Relaxed structures: R-3c AlF3(01-12) on R-3m BaTiF6(01-12)

3 cells of AlF3(01-12) on 2 of BaTiF6(01-12), with [2-1-10] along [01-1-1]; the film is strained by +1.6% and −2.0% in the plane and +0.4% along its normal. The learned potential PET-MAD placed the film on the substrate, for up to three pairs of terminations. DFT then relaxed up to 6 Å on each side of the interface, with the rest of the substrate held and the rest of the film rigid, and the same atoms of each slab alone.

The interface (36 Al, 12 Ba, 180 F and 12 Ti atoms), relaxed in r2SCAN+rVV10:
240
Lattice="4.8692 0 0 0 14.6916 0 0 0 53.76" pbc="T T F"
F 3.099 0.005 6.884
F 3.099 7.351 6.884
F 0.161 1.454 7.979
F 0.159 5.893 7.979
F 0.161 8.8 7.979
F 0.159 13.238 7.979
Ti 3.955 0 8.444
Ti 3.955 7.346 8.444
Ba 1.547 3.671 8.793
Ba 1.547 11.016 8.793
F 2.718 1.282 9.19
F 2.719 6.064 9.191
F 2.718 8.627 9.19
F 2.719 13.41 9.191
F 3.916 3.671 9.998
F 3.916 11.017 9.998
F 4.707 0.004 10.217
F 4.707 7.35 10.217
F 0.954 2.392 11.145
F 0.951 4.954 11.143
F 0.954 9.738 11.145
F 0.951 12.3 11.143
Ba 2.198 0 11.626
Ba 2.198 7.346 11.626
Ti 4.612 3.672 11.773
Ti 4.612 11.018 11.773
F 3.407 2.387 12.343
F 3.404 4.955 12.341
F 3.407 9.733 12.343
F 3.404 12.301 12.341
F 4.543 0 13.153
F 4.543 7.346 13.153
F 0.493 3.673 13.466
F 0.493 11.019 13.466
F 1.625 1.294 14.254
F 1.625 6.052 14.254
F 1.625 8.639 14.254
F 1.625 13.398 14.254
Ti 0.419 0 14.872
Ba 2.854 3.673 14.872
Ti 0.419 7.346 14.872
Ba 2.854 11.019 14.872
F 4.082 1.294 15.491
F 4.082 6.052 15.491
F 4.082 8.639 15.491
F 4.082 13.398 15.491
F 0.346 3.673 16.279
F 0.346 11.019 16.279
F 1.165 0 16.591
F 1.165 7.346 16.591
F 2.297 2.379 17.38
F 2.297 4.967 17.38
F 2.297 9.725 17.38
F 2.297 12.312 17.38
Ba 3.526 0 17.998
Ti 1.091 3.673 17.998
Ba 3.526 7.346 17.998
Ti 1.091 11.019 17.998
F 4.754 2.379 18.616
F 4.754 4.967 18.616
F 4.754 9.725 18.616
F 4.754 12.312 18.616
F 1.017 0 19.404
F 1.017 7.346 19.404
F 1.837 3.673 19.717
F 1.837 11.019 19.717
F 2.931 1.363 20.406
F 3.045 6.113 20.528
F 2.851 8.668 20.546
F 3.059 13.493 20.533
Ti 1.798 0.052 21.081
Ba 4.18 3.688 21.119
Ti 1.724 7.317 21.159
Ba 4.176 10.985 21.151
F 0.464 1.256 21.643
F 0.752 5.815 21.709
F 0.708 13.374 21.732
F 0.363 8.419 21.77
F 1.68 10.792 22.412
F 2.549 0.286 22.797
F 1.97 3.064 22.922
F 2.444 7.417 22.879
F 3.581 4.962 23.51
F 3.72 10.04 23.603
F 3.185 12.536 23.555
Ba 0.088 14.604 24.064
F 4.117 2.476 24.165
Ti 2.227 11.041 24.191
F 0.714 12.093 24.303
Ti 2.7 3.676 24.491
Ba 4.591 7.493 24.495
F 1.403 9.511 24.717
F 1.234 4.648 24.802
F 2.124 2.298 25.835
F 3.648 4.515 25.982
F 2.209 6.993 25.96
F 2.432 11.722 26.025
F 3.532 14.297 26.025
F 3.729 9.402 26.05
F 0.744 0.565 27.197
F 0.244 2.975 27.339
F 0.758 5.426 27.345
F 0.269 7.848 27.339
F 0.343 12.796 27.283
F 0.798 10.324 27.395
Al 1.726 2.013 27.654
Al 4.176 4.447 27.722
Al 1.78 6.904 27.668
Al 4.168 9.357 27.719
Al 1.778 11.761 27.724
Al 4.138 14.216 27.666
F 3.192 1.046 27.986
F 2.683 3.472 28.041
F 3.232 5.911 28.055
F 2.71 8.357 28.122
F 2.701 13.244 28.112
F 3.242 10.816 28.175
F 1.268 1.856 29.39
F 4.658 4.319 29.429
F 1.281 6.758 29.414
F 4.684 9.198 29.439
F 1.238 11.699 29.441
F 4.662 14.158 29.387
F 2.713 0.301 30.799
F 3.213 2.751 30.799
F 2.712 5.195 30.809
F 3.227 7.645 30.818
F 2.712 10.097 30.823
F 3.228 12.546 30.806
Al 1.748 1.77 31.144
Al 1.75 6.675 31.147
Al 4.186 14.018 31.143
Al 4.182 4.224 31.162
Al 4.189 9.119 31.158
Al 1.748 11.57 31.157
F 0.273 0.803 31.485
F 0.786 3.239 31.485
F 0.279 5.694 31.495
F 0.793 8.143 31.504
F 0.278 10.595 31.509
F 0.794 13.058 31.483
F 2.212 1.674 32.889
F 3.719 4.121 32.887
F 2.212 6.571 32.889
F 3.719 9.019 32.887
F 2.212 11.468 32.889
F 3.719 13.916 32.887
F 0.789 0.099 34.287
F 0.275 2.548 34.288
F 0.789 4.997 34.287
F 0.275 7.445 34.288
F 0.789 9.894 34.287
F 0.275 12.343 34.288
Al 1.748 1.576 34.623
Al 4.183 4.025 34.623
Al 1.748 6.473 34.623
Al 4.183 8.922 34.623
Al 1.748 11.37 34.623
Al 4.183 13.819 34.623
F 3.223 0.606 34.959
F 2.707 3.053 34.96
F 3.223 5.503 34.959
F 2.707 7.95 34.96
F 3.223 10.4 34.959
F 2.707 12.847 34.96
F 1.284 1.479 36.357
F 4.646 3.929 36.358
F 1.284 6.376 36.357
F 4.646 8.826 36.358
F 1.284 11.274 36.357
F 4.646 13.723 36.358
F 3.224 2.354 37.756
F 2.71 4.803 37.758
F 3.224 7.251 37.756
F 2.71 9.7 37.758
F 3.224 12.148 37.756
F 2.71 14.597 37.758
Al 1.748 1.383 38.092
Al 4.183 3.831 38.093
Al 1.748 6.28 38.092
Al 4.183 8.728 38.093
Al 1.748 11.177 38.092
Al 4.183 13.625 38.093
F 0.273 0.41 38.43
F 0.788 2.861 38.429
F 0.273 5.308 38.43
F 0.788 7.758 38.429
F 0.273 10.205 38.43
F 0.788 12.655 38.429
F 2.212 1.286 39.828
F 3.719 3.734 39.826
F 2.212 6.184 39.828
F 3.719 8.631 39.826
F 2.212 11.081 39.828
F 3.719 13.528 39.826
F 0.275 2.161 41.227
F 0.789 4.609 41.226
F 0.275 7.058 41.227
F 0.789 9.506 41.226
F 0.275 11.955 41.227
F 0.789 14.403 41.226
Al 4.179 3.637 41.526
Al 4.179 8.534 41.526
Al 4.179 13.431 41.526
Al 1.74 1.185 41.611
Al 1.74 6.082 41.611
Al 1.74 10.979 41.611
F 3.223 0.209 41.91
F 2.713 2.662 41.916
F 3.223 5.106 41.91
F 2.713 7.56 41.916
F 3.223 10.003 41.91
F 2.713 12.457 41.916
F 4.698 3.532 43.234
F 4.698 8.429 43.234
F 4.698 13.326 43.234
F 1.306 1.095 43.376
F 1.306 5.992 43.376
F 1.306 10.889 43.376
F 2.704 4.41 44.74
F 2.704 9.308 44.74
F 2.704 14.205 44.74
F 3.16 2.045 44.803
F 3.16 6.942 44.803
F 3.16 11.839 44.803
Al 4.184 3.462 44.885
Al 4.184 8.359 44.885
Al 4.184 13.257 44.885
Al 1.713 0.991 45.244
Al 1.713 5.888 45.244
Al 1.713 10.785 45.244
F 0.193 4.872 45.422
F 0.193 9.769 45.422
F 0.193 14.666 45.422
F 0.641 2.461 45.465
F 0.641 7.358 45.465
F 0.641 12.255 45.465
F 2.195 0.863 46.837
F 2.195 5.76 46.837
F 2.195 10.657 46.837

The strained slab of R-3c AlF3(01-12) alone (36 Al and 108 F atoms), relaxed in r2SCAN+rVV10:
144
Lattice="4.8692 0 0 0 14.6916 0 0 0 34.56" pbc="T T F"
F 3.734 4.507 6.826
F 3.731 9.389 6.821
F 3.725 14.338 6.831
F 0.858 0.526 8.24
F 0.415 2.939 8.192
F 0.854 5.426 8.233
F 0.417 7.838 8.193
F 0.847 10.325 8.22
F 0.412 12.736 8.18
Al 4.211 4.404 8.416
Al 4.207 9.3 8.413
Al 4.208 14.205 8.419
Al 1.743 1.938 8.762
Al 1.744 6.835 8.759
Al 1.736 11.731 8.757
F 2.762 13.147 8.85
F 3.218 0.986 8.922
F 2.767 3.354 8.866
F 3.219 5.88 8.908
F 2.762 8.255 8.873
F 3.217 10.781 8.897
F 4.618 4.306 10.272
F 4.608 9.209 10.267
F 4.631 14.105 10.272
F 1.228 1.857 10.413
F 1.232 6.765 10.411
F 1.231 11.655 10.411
F 2.708 0.295 11.732
F 3.216 2.738 11.725
F 2.708 5.192 11.734
F 3.208 7.643 11.719
F 2.708 10.089 11.723
F 3.212 12.536 11.721
Al 4.186 4.213 12.032
Al 4.186 9.112 12.031
Al 4.188 14.009 12.031
Al 1.749 1.763 12.117
Al 1.747 6.661 12.117
Al 1.749 11.556 12.116
F 0.271 0.786 12.418
F 0.783 3.242 12.419
F 0.271 5.679 12.418
F 0.784 8.142 12.416
F 0.27 10.578 12.423
F 0.786 13.039 12.41
F 2.229 1.662 13.811
F 3.736 4.11 13.809
F 2.229 6.559 13.811
F 3.736 9.007 13.809
F 2.229 11.456 13.811
F 3.736 13.904 13.809
F 0.806 0.087 15.209
F 0.293 2.536 15.211
F 0.806 4.985 15.209
F 0.293 7.434 15.211
F 0.806 9.882 15.209
F 0.293 12.331 15.211
Al 1.766 1.564 15.545
Al 4.2 4.013 15.545
Al 1.766 6.461 15.545
Al 4.2 8.91 15.545
Al 1.766 11.358 15.545
Al 4.2 13.807 15.545
F 3.241 0.594 15.882
F 2.725 3.041 15.883
F 3.241 5.491 15.882
F 2.725 7.938 15.883
F 3.241 10.388 15.882
F 2.725 12.835 15.883
F 1.301 1.467 17.279
F 4.664 3.917 17.281
F 1.301 6.364 17.279
F 4.664 8.814 17.281
F 1.301 11.262 17.279
F 4.664 13.711 17.281
F 3.241 2.342 18.679
F 2.728 4.791 18.68
F 3.241 7.239 18.679
F 2.728 9.688 18.68
F 3.241 12.137 18.679
F 2.728 14.585 18.68
Al 1.766 1.371 19.015
Al 4.2 3.819 19.015
Al 1.766 6.268 19.015
Al 4.2 8.716 19.015
Al 1.766 11.165 19.015
Al 4.2 13.613 19.015
F 0.29 0.399 19.352
F 0.806 2.849 19.352
F 0.29 5.296 19.352
F 0.806 7.746 19.352
F 0.29 10.193 19.352
F 0.806 12.643 19.352
F 3.736 3.722 20.749
F 3.736 8.619 20.749
F 3.736 13.516 20.749
F 2.229 1.274 20.751
F 2.229 6.172 20.751
F 2.229 11.069 20.751
F 0.806 4.597 22.149
F 0.806 9.494 22.149
F 0.806 14.392 22.149
F 0.293 2.149 22.15
F 0.293 7.046 22.15
F 0.293 11.943 22.15
Al 4.196 3.625 22.449
Al 4.196 8.522 22.449
Al 4.196 13.419 22.449
Al 1.758 1.173 22.533
Al 1.758 6.07 22.533
Al 1.758 10.968 22.533
F 3.24 0.197 22.833
F 2.731 2.65 22.838
F 3.24 5.094 22.833
F 2.731 7.548 22.838
F 3.24 9.991 22.833
F 2.731 12.445 22.838
F 4.715 3.52 24.156
F 4.715 8.417 24.156
F 4.715 13.314 24.156
F 1.323 1.083 24.299
F 1.323 5.98 24.299
F 1.323 10.877 24.299
F 3.178 2.033 25.726
F 2.722 4.399 25.662
F 3.178 6.93 25.726
F 2.722 9.296 25.662
F 3.178 11.827 25.726
F 2.722 14.193 25.662
Al 4.201 3.45 25.808
Al 4.201 8.348 25.808
Al 4.201 13.245 25.808
Al 1.73 0.979 26.166
Al 1.73 5.876 26.166
Al 1.73 10.773 26.166
F 0.211 4.86 26.345
F 0.211 9.757 26.345
F 0.211 14.655 26.345
F 0.658 2.449 26.388
F 0.658 7.346 26.388
F 0.658 12.243 26.388
F 2.212 0.851 27.76
F 2.212 5.748 27.76
F 2.212 10.645 27.76
